Relaxed structures from a DFT study of pyridine adsorbed on chlorinated monoclinic HfO2(-111), with 2.3 terminal Cl and 6.9 bridging Cl per nm²

They can include metastable forms and reference structures, such as a clean host or a free molecule. Learned potentials proposed many of the starting structures, and made any amorphous part.

A slab (C5Cl24H5Hf36NO60), relaxed in r2SCAN+rVV10 with the first 42 atoms held:
131
Lattice="11.8704 0 0 -4.9449 11.0328 0 0 0 32" pbc="T T F"
Cl 4.511 2.11 5
Cl -1.092 5.788 5.001
Cl 5.171 9.465 5
Cl -0.351 2.509 5.469
Cl 5.913 6.187 5.468
Cl 0.31 9.863 5.469
Cl 7.944 3.608 5.684
Cl 2.34 7.286 5.684
Cl -3.265 10.963 5.684
Cl 7.888 0.628 5.99
Cl 2.283 4.305 5.99
Cl -3.322 7.982 5.99
O 10.39 0.469 7.192
Hf 9.594 2.335 7.177
O 4.785 4.146 7.191
Hf 3.989 6.012 7.177
O -0.821 7.824 7.192
Hf -1.616 9.69 7.177
Hf 3.752 2.41 7.281
Hf -1.853 6.087 7.281
Hf 4.412 9.765 7.281
O 4.139 0.48 7.472
O -1.466 4.158 7.473
O 4.799 7.835 7.473
Hf 6.124 0.074 7.667
Hf 0.519 3.752 7.667
Hf 6.784 7.429 7.666
O 1.78 2.051 7.759
O 8.045 5.729 7.76
O 2.44 9.406 7.759
Hf 0.452 0.42 7.875
Hf 6.717 4.098 7.874
Hf 1.112 7.775 7.874
O 5.896 2.092 8.122
O 0.29 5.77 8.122
O 6.556 9.447 8.122
O -0.585 2.196 8.509
O 5.681 5.873 8.509
O 0.076 9.551 8.509
O 8.383 2.891 8.671
O 2.777 6.569 8.671
O -2.828 10.246 8.671
O 3.76 2.922 9.389
O -1.845 6.599 9.388
O 4.421 10.277 9.385
O 6.623 0.191 9.748
O 1.021 3.867 9.747
O 7.283 7.545 9.746
O 0.229 0.29 9.986
O 6.494 3.968 9.984
O 0.889 7.644 9.987
Hf 5.439 2.032 10.282
Hf -0.165 5.711 10.284
Hf 6.101 9.386 10.281
O 4.192 0.409 10.448
O -1.411 4.087 10.447
O 4.849 7.765 10.448
Hf -0.272 2.315 10.624
Hf 5.991 5.993 10.622
Hf 0.383 9.675 10.632
Hf 8.53 3.482 10.662
Hf 2.921 7.155 10.666
Hf -2.682 10.834 10.67
O 9.673 1.692 10.832
O 4.066 5.368 10.827
O -1.538 9.047 10.832
Hf 8.429 0.062 10.974
Hf 2.824 3.737 10.982
Hf -2.78 7.417 10.979
O 1.755 1.819 11.297
O 8.021 5.5 11.291
O 2.409 9.179 11.293
O 7.241 1.914 11.506
O 1.633 5.582 11.518
O -3.971 9.266 11.508
O 4.494 2.833 11.886
O -1.108 6.52 11.884
O 5.154 10.193 11.88
O -0.121 2.905 12.645
O 6.145 6.59 12.637
O 8.856 3.594 12.745
O 3.236 7.264 12.748
O 0.52 10.261 12.663
O -2.358 10.944 12.756
O 7.98 0.005 13.133
O 2.374 3.672 13.149
O -3.231 7.359 13.143
Hf 1.551 1.672 13.415
Hf 7.815 5.361 13.408
Hf 2.199 9.037 13.407
O 0.199 0.061 13.491
O 6.477 3.747 13.49
O 0.869 7.408 13.51
Hf 7.737 2.029 13.55
Hf 2.129 5.696 13.57
Hf -3.48 9.381 13.565
O 9.717 1.624 13.819
O 4.115 5.297 13.796
O -1.494 8.979 13.827
Hf 4.504 3.364 13.985
Hf -1.104 7.049 13.993
Hf 5.154 10.724 13.979
Hf -1.353 3.447 14.137
O -2.142 5.311 14.122
Hf 4.907 7.123 14.128
O 4.112 8.986 14.115
O 3.457 1.625 14.154
Hf -0.695 10.796 14.195
Cl 6.01 1.477 15.224
Cl 6.627 8.815 15.247
Cl 0.385 5.138 15.266
Cl 0.31 2.162 15.612
Cl 6.581 5.846 15.6
Cl 1.006 9.514 15.604
Cl 8.594 3.263 15.815
Cl 2.996 6.925 15.815
Cl -2.7 10.581 15.777
Cl 3.811 3.693 16.286
Cl -1.796 7.339 16.302
Cl 4.441 11.013 16.294
H 6.61 0.085 17.802
N 4.602 0.563 17.774
H 2.634 1.14 17.948
C 5.794 0.517 18.375
C 3.59 1.097 18.459
C 6.023 0.991 19.659
C 3.718 1.596 19.748
H 7.014 0.927 20.09
H 2.859 2.024 20.25
C 4.961 1.543 20.361
H 5.1 1.928 21.364

A slab (C5Cl24H5Hf36NO60), relaxed in r2SCAN+rVV10 with the first 42 atoms held:
131
Lattice="11.8704 0 0 -4.9449 11.0328 0 0 0 32" pbc="T T F"
Cl 4.511 2.11 5
Cl -1.092 5.788 5.001
Cl 5.171 9.465 5
Cl -0.351 2.509 5.469
Cl 5.913 6.187 5.468
Cl 0.31 9.863 5.469
Cl 7.944 3.608 5.684
Cl 2.34 7.286 5.684
Cl -3.265 10.963 5.684
Cl 7.888 0.628 5.99
Cl 2.283 4.305 5.99
Cl -3.322 7.982 5.99
O 10.39 0.469 7.192
Hf 9.594 2.335 7.177
O 4.785 4.146 7.191
Hf 3.989 6.012 7.177
O -0.821 7.824 7.192
Hf -1.616 9.69 7.177
Hf 3.752 2.41 7.281
Hf -1.853 6.087 7.281
Hf 4.412 9.765 7.281
O 4.139 0.48 7.472
O -1.466 4.158 7.473
O 4.799 7.835 7.473
Hf 6.124 0.074 7.667
Hf 0.519 3.752 7.667
Hf 6.784 7.429 7.666
O 1.78 2.051 7.759
O 8.045 5.729 7.76
O 2.44 9.406 7.759
Hf 0.452 0.42 7.875
Hf 6.717 4.098 7.874
Hf 1.112 7.775 7.874
O 5.896 2.092 8.122
O 0.29 5.77 8.122
O 6.556 9.447 8.122
O -0.585 2.196 8.509
O 5.681 5.873 8.509
O 0.076 9.551 8.509
O 8.383 2.891 8.671
O 2.777 6.569 8.671
O -2.828 10.246 8.671
O 3.76 2.921 9.388
O -1.845 6.599 9.389
O 4.421 10.277 9.385
O 6.623 0.192 9.748
O 1.021 3.867 9.747
O 7.284 7.545 9.746
O 0.23 0.29 9.986
O 6.495 3.968 9.984
O 0.889 7.644 9.986
Hf 5.439 2.032 10.281
Hf -0.165 5.711 10.284
Hf 6.1 9.387 10.282
O 4.192 0.409 10.45
O -1.41 4.087 10.448
O 4.851 7.765 10.448
Hf -0.271 2.315 10.624
Hf 5.992 5.993 10.622
Hf 0.384 9.674 10.63
Hf 8.531 3.481 10.663
Hf 2.922 7.155 10.666
Hf -2.682 10.833 10.671
O 9.674 1.693 10.83
O 4.067 5.368 10.827
O -1.538 9.046 10.834
Hf 8.431 0.062 10.975
Hf 2.824 3.738 10.981
Hf -2.782 7.418 10.979
O 1.757 1.818 11.299
O 8.022 5.5 11.292
O 2.41 9.178 11.291
O 7.241 1.913 11.508
O 1.634 5.583 11.517
O -3.971 9.265 11.511
O 4.497 2.839 11.884
O -1.107 6.519 11.885
O 5.155 10.194 11.88
O -0.12 2.907 12.643
O 6.147 6.589 12.639
O 8.854 3.594 12.746
O 3.239 7.263 12.748
O 0.522 10.258 12.659
O -2.357 10.94 12.756
O 7.979 0.004 13.135
O 2.374 3.674 13.147
O -3.227 7.36 13.143
Hf 1.552 1.672 13.417
Hf 7.816 5.36 13.408
Hf 2.203 9.036 13.406
O 0.202 0.061 13.494
O 6.478 3.746 13.493
O 0.87 7.408 13.506
Hf 7.737 2.028 13.553
Hf 2.131 5.696 13.57
Hf -3.477 9.382 13.569
O 9.718 1.625 13.812
O 4.116 5.298 13.798
O -1.493 8.978 13.84
Hf 4.505 3.365 13.982
Hf -1.102 7.047 13.986
Hf 5.157 10.725 13.985
O 3.465 1.626 14.135
Hf -1.351 3.446 14.136
O -2.142 5.31 14.124
Hf 4.909 7.123 14.129
O 4.117 8.986 14.114
Hf -0.691 10.797 14.188
Cl 6.006 1.472 15.23
Cl 0.384 5.145 15.265
Cl 6.635 8.812 15.25
Cl 0.31 2.17 15.608
Cl 6.578 5.841 15.603
Cl 1.019 9.518 15.599
Cl 8.593 3.26 15.814
Cl 2.998 6.925 15.815
Cl -2.689 10.606 15.783
Cl 3.786 3.678 16.28
Cl -1.807 7.33 16.306
Cl 4.456 11.017 16.291
N 4.693 0.38 17.838
H 5.573 2.241 17.925
H -1.08 9.529 17.966
C 5.354 1.34 18.489
C -0.547 10.3 18.516
C 5.748 1.232 19.817
C -0.197 10.099 19.844
H 6.286 2.044 20.289
H -0.459 9.172 20.338
C 5.44 0.07 20.508
H 0.789 10.98 21.544

A slab (C5Cl24H5Hf36NO60), relaxed in r2SCAN+rVV10 with the first 42 atoms held:
131
Lattice="11.8704 0 0 -4.9449 11.0328 0 0 0 32" pbc="T T F"
Cl 4.511 2.11 5
Cl -1.092 5.788 5.001
Cl 5.171 9.465 5
Cl -0.351 2.509 5.469
Cl 5.913 6.187 5.468
Cl 0.31 9.863 5.469
Cl 7.944 3.608 5.684
Cl 2.34 7.286 5.684
Cl -3.265 10.963 5.684
Cl 7.888 0.628 5.99
Cl 2.283 4.305 5.99
Cl -3.322 7.982 5.99
O 10.39 0.469 7.192
Hf 9.594 2.335 7.177
O 4.785 4.146 7.191
Hf 3.989 6.012 7.177
O -0.821 7.824 7.192
Hf -1.616 9.69 7.177
Hf 3.752 2.41 7.281
Hf -1.853 6.087 7.281
Hf 4.412 9.765 7.281
O 4.139 0.48 7.472
O -1.466 4.158 7.473
O 4.799 7.835 7.473
Hf 6.124 0.074 7.667
Hf 0.519 3.752 7.667
Hf 6.784 7.429 7.666
O 1.78 2.051 7.759
O 8.045 5.729 7.76
O 2.44 9.406 7.759
Hf 0.452 0.42 7.875
Hf 6.717 4.098 7.874
Hf 1.112 7.775 7.874
O 5.896 2.092 8.122
O 0.29 5.77 8.122
O 6.556 9.447 8.122
O -0.585 2.196 8.509
O 5.681 5.873 8.509
O 0.076 9.551 8.509
O 8.383 2.891 8.671
O 2.777 6.569 8.671
O -2.828 10.246 8.671
O 3.76 2.922 9.386
O -1.846 6.599 9.389
O 4.42 10.276 9.389
O 6.624 0.189 9.747
O 1.018 3.869 9.747
O 7.284 7.545 9.748
O 0.228 0.288 9.986
O 6.495 3.967 9.986
O 0.889 7.645 9.985
Hf 5.44 2.032 10.283
Hf -0.168 5.71 10.284
Hf 6.099 9.387 10.283
O 4.191 0.409 10.45
O -1.414 4.087 10.449
O 4.853 7.764 10.451
Hf -0.275 2.316 10.624
Hf 5.993 5.992 10.624
Hf 0.387 9.67 10.622
Hf 8.527 3.477 10.668
Hf 2.923 7.156 10.665
Hf -2.683 10.832 10.666
O 9.672 1.69 10.83
O 4.067 5.369 10.83
O -1.538 9.046 10.828
Hf 8.428 0.062 10.98
Hf 2.824 3.739 10.978
Hf -2.781 7.415 10.983
O 1.753 1.82 11.291
O 8.02 5.497 11.298
O 2.415 9.175 11.295
O 7.238 1.908 11.514
O 1.634 5.588 11.513
O -3.972 9.261 11.518
O 4.495 2.84 11.882
O -1.109 6.519 11.884
O 5.157 10.196 11.885
O -0.129 2.904 12.644
O 6.141 6.582 12.645
O 0.538 10.262 12.642
O 8.848 3.584 12.751
O 3.242 7.265 12.75
O -2.366 10.94 12.75
O 7.978 0.002 13.145
O 2.372 3.679 13.139
O -3.235 7.354 13.15
Hf 1.545 1.679 13.408
Hf 7.814 5.351 13.416
Hf 2.208 9.034 13.411
O 0.208 0.054 13.506
O 6.468 3.736 13.499
O 0.869 7.418 13.505
Hf 7.732 2.024 13.571
Hf 2.125 5.702 13.563
Hf -3.478 9.376 13.571
O 9.717 1.62 13.819
O 4.108 5.3 13.816
O -1.494 8.977 13.808
Hf 4.497 3.369 13.986
Hf -1.104 7.045 13.995
Hf 5.161 10.723 13.988
O 3.459 1.629 14.115
O -2.142 5.305 14.121
Hf 4.911 7.12 14.138
O 4.122 8.984 14.121
Hf -0.696 10.799 14.134
Hf -1.352 3.442 14.152
Cl 0.386 5.14 15.247
Cl 5.979 1.463 15.259
Cl 6.647 8.823 15.268
Cl 0.335 2.166 15.594
Cl 6.576 5.846 15.609
Cl 0.975 9.523 15.605
Cl 8.556 3.259 15.788
Cl 2.983 6.934 15.818
Cl -2.614 10.61 15.819
Cl 3.793 3.657 16.293
Cl -1.794 7.343 16.294
Cl 4.448 11.014 16.296
N -0.954 3.863 18.227
H 0.443 5.374 18.241
H 9.671 2.226 18.321
C 10.674 2.586 18.53
C 0.273 4.327 18.477
C 1.299 3.548 18.997
C -0.242 1.726 19.057
H 2.28 3.977 19.157
H 11.373 0.694 19.265
C 1.036 2.215 19.286
H 1.814 1.573 19.68

A slab (C5Cl24H5Hf36NO60), relaxed in r2SCAN+rVV10 with the first 42 atoms held:
131
Lattice="11.8704 0 0 -4.9449 11.0328 0 0 0 32" pbc="T T F"
Cl 4.511 2.11 5
Cl -1.092 5.788 5.001
Cl 5.171 9.465 5
Cl -0.351 2.509 5.469
Cl 5.913 6.187 5.468
Cl 0.31 9.863 5.469
Cl 7.944 3.608 5.684
Cl 2.34 7.286 5.684
Cl -3.265 10.963 5.684
Cl 7.888 0.628 5.99
Cl 2.283 4.305 5.99
Cl -3.322 7.982 5.99
O 10.39 0.469 7.192
Hf 9.594 2.335 7.177
O 4.785 4.146 7.191
Hf 3.989 6.012 7.177
O -0.821 7.824 7.192
Hf -1.616 9.69 7.177
Hf 3.752 2.41 7.281
Hf -1.853 6.087 7.281
Hf 4.412 9.765 7.281
O 4.139 0.48 7.472
O -1.466 4.158 7.473
O 4.799 7.835 7.473
Hf 6.124 0.074 7.667
Hf 0.519 3.752 7.667
Hf 6.784 7.429 7.666
O 1.78 2.051 7.759
O 8.045 5.729 7.76
O 2.44 9.406 7.759
Hf 0.452 0.42 7.875
Hf 6.717 4.098 7.874
Hf 1.112 7.775 7.874
O 5.896 2.092 8.122
O 0.29 5.77 8.122
O 6.556 9.447 8.122
O -0.585 2.196 8.509
O 5.681 5.873 8.509
O 0.076 9.551 8.509
O 8.383 2.891 8.671
O 2.777 6.569 8.671
O -2.828 10.246 8.671
O 3.76 2.921 9.389
O -1.845 6.599 9.387
O 4.419 10.277 9.389
O 6.624 0.19 9.748
O 1.018 3.867 9.747
O 7.283 7.546 9.747
O 0.229 0.29 9.985
O 6.494 3.965 9.986
O 0.889 7.645 9.986
Hf 5.439 2.032 10.284
Hf -0.166 5.71 10.283
Hf 6.097 9.387 10.283
O 4.851 7.764 10.449
O 4.192 0.409 10.45
O -1.414 4.087 10.45
Hf -0.274 2.315 10.622
Hf 5.991 5.994 10.624
Hf 0.388 9.67 10.624
Hf 8.527 3.476 10.666
Hf 2.922 7.155 10.668
Hf -2.682 10.833 10.666
O 9.672 1.691 10.829
O 4.066 5.368 10.829
O -1.538 9.047 10.83
Hf 8.43 0.06 10.984
Hf 2.823 3.74 10.98
Hf -2.782 7.417 10.978
O 1.755 1.82 11.295
O 8.018 5.498 11.291
O 2.414 9.175 11.299
O 7.238 1.906 11.518
O 1.633 5.586 11.514
O -3.972 9.266 11.513
O 4.496 2.841 11.885
O -1.11 6.518 11.882
O 5.157 10.197 11.884
O -0.123 2.906 12.642
O 6.135 6.582 12.645
O 0.536 10.26 12.645
O 8.843 3.585 12.75
O 3.242 7.262 12.751
O -2.364 10.943 12.75
O 2.372 3.679 13.145
O -3.234 7.357 13.139
O 3.03 11.031 13.15
Hf 1.547 1.679 13.411
Hf 7.81 5.357 13.408
Hf 2.208 9.029 13.417
O 0.208 0.062 13.506
O 6.473 3.732 13.506
O 0.862 7.414 13.499
Hf 7.732 2.021 13.571
Hf 2.127 5.702 13.571
Hf -3.48 9.379 13.564
O 9.716 1.622 13.808
O 4.112 5.298 13.82
O -1.498 8.978 13.816
Hf 4.5 3.368 13.988
Hf -1.108 7.046 13.986
Hf 5.161 10.723 13.996
O 3.462 1.629 14.12
Hf -1.356 3.444 14.134
O -2.146 5.307 14.115
O 4.123 8.983 14.121
Hf -0.694 10.798 14.138
Hf 4.913 7.12 14.153
Cl 6.65 8.818 15.248
Cl 5.986 1.468 15.268
Cl 0.373 5.142 15.259
Cl 0.315 2.168 15.605
Cl 6.6 5.843 15.594
Cl 0.97 9.524 15.609
Cl 8.596 3.255 15.818
Cl 2.949 6.938 15.787
Cl -2.622 10.612 15.818
Cl 3.786 3.659 16.295
Cl -1.817 7.336 16.292
Cl 4.472 11.021 16.295
N 5.324 7.536 18.218
H 6.752 9.018 18.234
H 4.045 5.925 18.311
C 5.053 6.266 18.527
C 6.558 7.976 18.476
C 7.563 7.181 19.011
C 5.985 5.39 19.069
H -3.32 7.592 19.178
H 5.706 4.365 19.282
C 7.27 5.856 19.307
H 8.031 5.2 19.713
